Relaxed structures from a DFT study of CCC adsorbed on Si-terminated MnP-type RhSi(011) (axes b < a < c)

They can include metastable forms and reference structures, such as a clean host or a free molecule. Learned potentials proposed many of the starting structures, and made any amorphous part.

A slab (C3Rh48Si48), relaxed in rev-vdW-DF2 with the first 48 atoms held:
99
Lattice="13.2151 0 0 -5.5688 11.9845 0 0 0 22.5" pbc="T T F"
Si 12.645 1.027 6
Si 5.431 1.414 6
Si 7.949 4.023 6
Si 0.735 4.41 6
Si 3.253 7.019 6
Si 9.255 7.406 6
Si -1.443 10.016 6
Si 4.559 10.403 6
Rh 10.353 0.718 6.726
Rh 1.421 2.201 6.726
Rh 5.657 3.714 6.726
Rh 9.94 5.197 6.726
Rh 0.961 6.71 6.726
Rh 5.244 8.194 6.726
Rh -3.735 9.707 6.726
Rh 0.548 11.19 6.726
Rh 3.475 0.243 6.992
Rh 7.711 1.756 6.992
Rh -1.221 3.239 6.992
Rh 3.015 4.752 6.992
Rh 7.298 6.235 6.992
Rh -1.681 7.748 6.992
Rh 2.602 9.231 6.992
Rh 6.838 10.744 6.992
Si 3.701 2.543 7.718
Si 9.702 2.93 7.718
Si -0.995 5.539 7.718
Si 5.006 5.926 7.718
Si 7.524 8.535 7.718
Si 0.31 8.922 7.718
Si 2.828 11.531 7.718
Si -4.386 11.918 7.718
Si 0.161 2.173 8.795
Si 6.162 2.559 8.795
Si 8.68 5.169 8.795
Si 1.466 5.556 8.795
Si 3.984 8.165 8.795
Si -3.23 8.552 8.795
Si -0.712 11.161 8.795
Si 5.289 11.548 8.795
Rh 6.848 0.35 9.521
Rh 11.084 1.863 9.521
Rh 2.152 3.346 9.521
Rh 6.388 4.859 9.521
Rh -2.544 6.343 9.521
Rh 1.692 7.856 9.521
Rh 5.975 9.339 9.521
Rh -3.004 10.852 9.521
Rh 4.224 1.393 9.736
Rh 8.442 2.916 9.733
Rh 3.746 5.91 9.724
Rh 8.044 7.38 9.742
Rh -0.95 8.913 9.725
Rh 3.347 10.38 9.736
Rh 7.57 11.905 9.743
Rh -0.456 4.421 9.781
Si 9.118 0.705 10.476
Si 1.939 1.065 10.473
Si 4.461 3.696 10.489
Si 10.443 4.082 10.483
Si -0.284 6.73 10.494
Si 5.765 7.063 10.502
Si 8.251 9.686 10.476
Si 1.044 10.075 10.508
Si 2.275 6.835 11.534
Si 0.902 3.368 11.625
Si 5.611 0.428 11.677
Si 11.695 0.76 11.665
Si 6.982 3.777 11.66
Si 9.426 6.423 11.674
Si 4.725 9.388 11.652
Si -2.375 9.729 11.672
Rh 3.312 0.12 12.249
Rh 2.958 4.539 12.224
Rh 7.698 1.563 12.258
Rh -1.402 3.127 12.256
Rh 7.098 6.106 12.299
Rh -1.655 7.525 12.273
Rh 2.431 9.146 12.254
Rh 6.813 10.519 12.255
Rh 0.715 1.129 12.496
Rh 5.009 2.639 12.507
Rh 9.225 4.144 12.499
Rh 0.345 5.524 12.479
Rh 4.488 7.104 12.493
Rh 8.818 8.589 12.484
Rh -0.159 10.115 12.54
Rh 4.13 11.594 12.477
Si 9.925 1.917 13.037
Si -4.161 10.886 13.033
Si 2.737 2.268 13.063
Si -1.979 5.318 13.082
Si 6.502 8.284 13.088
Si 1.832 11.307 13.067
Si 0.544 7.913 13.289
Si 5.306 4.882 13.384
C 3.746 5.63 14.001
C 2.484 5.965 14.239
C 1.267 6.471 14.188

A slab (C3Rh48Si48), relaxed in rev-vdW-DF2 with the first 48 atoms held:
99
Lattice="13.2151 0 0 -5.5688 11.9845 0 0 0 22.5" pbc="T T F"
Si 12.645 1.027 6
Si 5.431 1.414 6
Si 7.949 4.023 6
Si 0.735 4.41 6
Si 3.253 7.019 6
Si 9.255 7.406 6
Si -1.443 10.016 6
Si 4.559 10.403 6
Rh 10.353 0.718 6.726
Rh 1.421 2.201 6.726
Rh 5.657 3.714 6.726
Rh 9.94 5.197 6.726
Rh 0.961 6.71 6.726
Rh 5.244 8.194 6.726
Rh -3.735 9.707 6.726
Rh 0.548 11.19 6.726
Rh 3.475 0.243 6.992
Rh 7.711 1.756 6.992
Rh -1.221 3.239 6.992
Rh 3.015 4.752 6.992
Rh 7.298 6.235 6.992
Rh -1.681 7.748 6.992
Rh 2.602 9.231 6.992
Rh 6.838 10.744 6.992
Si 3.701 2.543 7.718
Si 9.702 2.93 7.718
Si -0.995 5.539 7.718
Si 5.006 5.926 7.718
Si 7.524 8.535 7.718
Si 0.31 8.922 7.718
Si 2.828 11.531 7.718
Si -4.386 11.918 7.718
Si 0.161 2.173 8.795
Si 6.162 2.559 8.795
Si 8.68 5.169 8.795
Si 1.466 5.556 8.795
Si 3.984 8.165 8.795
Si -3.23 8.552 8.795
Si -0.712 11.161 8.795
Si 5.289 11.548 8.795
Rh 6.848 0.35 9.521
Rh 11.084 1.863 9.521
Rh 2.152 3.346 9.521
Rh 6.388 4.859 9.521
Rh -2.544 6.343 9.521
Rh 1.692 7.856 9.521
Rh 5.975 9.339 9.521
Rh -3.004 10.852 9.521
Rh 8.443 2.918 9.744
Rh -0.468 4.394 9.737
Rh 3.741 5.91 9.732
Rh 8.044 7.387 9.728
Rh -0.948 8.915 9.736
Rh 3.352 10.381 9.739
Rh 7.563 11.903 9.73
Rh 4.211 1.385 9.764
Si 9.122 0.702 10.482
Si 1.929 1.06 10.512
Si 4.422 3.704 10.47
Si 10.456 4.077 10.476
Si -0.253 6.702 10.501
Si 5.745 7.075 10.475
Si 8.206 9.71 10.49
Si 1.073 10.074 10.471
Si -2.503 9.747 11.527
Si 5.614 0.405 11.632
Si 11.712 0.754 11.674
Si 0.912 3.419 11.678
Si 6.998 3.759 11.666
Si 9.424 6.424 11.651
Si 2.266 6.758 11.661
Si 4.724 9.433 11.676
Rh -1.385 3.136 12.246
Rh 3.347 0.063 12.333
Rh 7.69 1.542 12.263
Rh 2.99 4.541 12.254
Rh 7.112 6.126 12.25
Rh -1.73 7.564 12.274
Rh 2.399 9.093 12.266
Rh 6.822 10.531 12.325
Rh 8.799 8.585 12.438
Rh 0.724 1.098 12.509
Rh 4.993 2.596 12.465
Rh 9.234 4.146 12.489
Rh 0.305 5.638 12.513
Rh 4.51 7.129 12.482
Rh -0.179 10.114 12.475
Rh 4.124 11.607 12.501
Si 9.926 1.926 13.033
Si 5.218 4.907 13.024
Si 2.701 2.288 13.073
Si -1.983 5.313 13.084
Si 6.508 8.299 13.059
Si 1.829 11.277 13.052
Si -4.18 10.886 13.315
Si 0.603 7.876 13.398
C -0.954 8.673 14
C -1.649 9.798 14.242
C -2.557 10.744 14.168

A slab (C3Rh48Si48), relaxed in rev-vdW-DF2 with the first 48 atoms held:
99
Lattice="13.2151 0 0 -5.5688 11.9845 0 0 0 22.5" pbc="T T F"
Si 12.645 1.027 6
Si 5.431 1.414 6
Si 7.949 4.023 6
Si 0.735 4.41 6
Si 3.253 7.019 6
Si 9.255 7.406 6
Si -1.443 10.016 6
Si 4.559 10.403 6
Rh 10.353 0.718 6.726
Rh 1.421 2.201 6.726
Rh 5.657 3.714 6.726
Rh 9.94 5.197 6.726
Rh 0.961 6.71 6.726
Rh 5.244 8.194 6.726
Rh -3.735 9.707 6.726
Rh 0.548 11.19 6.726
Rh 3.475 0.243 6.992
Rh 7.711 1.756 6.992
Rh -1.221 3.239 6.992
Rh 3.015 4.752 6.992
Rh 7.298 6.235 6.992
Rh -1.681 7.748 6.992
Rh 2.602 9.231 6.992
Rh 6.838 10.744 6.992
Si 3.701 2.543 7.718
Si 9.702 2.93 7.718
Si -0.995 5.539 7.718
Si 5.006 5.926 7.718
Si 7.524 8.535 7.718
Si 0.31 8.922 7.718
Si 2.828 11.531 7.718
Si -4.386 11.918 7.718
Si 0.161 2.173 8.795
Si 6.162 2.559 8.795
Si 8.68 5.169 8.795
Si 1.466 5.556 8.795
Si 3.984 8.165 8.795
Si -3.23 8.552 8.795
Si -0.712 11.161 8.795
Si 5.289 11.548 8.795
Rh 6.848 0.35 9.521
Rh 11.084 1.863 9.521
Rh 2.152 3.346 9.521
Rh 6.388 4.859 9.521
Rh -2.544 6.343 9.521
Rh 1.692 7.856 9.521
Rh 5.975 9.339 9.521
Rh -3.004 10.852 9.521
Rh 4.218 1.379 9.738
Rh 8.44 2.919 9.735
Rh 3.747 5.919 9.715
Rh 8.049 7.388 9.733
Rh -0.946 8.922 9.733
Rh 3.343 10.382 9.746
Rh 7.58 11.921 9.747
Rh -0.464 4.42 9.778
Si 9.113 0.709 10.483
Si 1.968 1.041 10.534
Si 4.46 3.679 10.455
Si 10.436 4.086 10.482
Si -0.258 6.721 10.505
Si 5.758 7.072 10.466
Si 8.262 9.7 10.484
Si 1.049 10.069 10.526
Si 0.881 3.335 11.542
Si 2.277 6.857 11.605
Si 5.571 0.461 11.704
Si 11.692 0.785 11.668
Si 6.965 3.768 11.675
Si 9.45 6.453 11.667
Si 4.732 9.464 11.668
Si -2.353 9.807 11.691
Rh 2.96 4.624 12.105
Rh 7.127 6.149 12.246
Rh 7.676 1.575 12.26
Rh -1.421 3.146 12.254
Rh -1.634 7.533 12.262
Rh 2.441 9.146 12.305
Rh 6.843 10.565 12.267
Rh 3.29 0.177 12.383
Rh 0.704 1.18 12.508
Rh 4.914 2.659 12.52
Rh 9.208 4.163 12.489
Rh 4.524 7.153 12.469
Rh 8.853 8.624 12.496
Rh 4.122 11.629 12.503
Rh 0.336 5.502 12.554
Rh -0.147 10.126 12.567
Si 9.912 1.948 13.048
Si 5.215 4.941 13.03
Si 6.532 8.325 13.018
Si -2.003 5.333 13.087
Si -4.157 10.931 13.077
Si 1.823 11.331 13.074
Si 2.568 2.515 13.337
Si 0.562 7.947 13.353
C 1.942 4.229 13.941
C 1.525 5.392 14.469
C 0.947 6.557 14.49
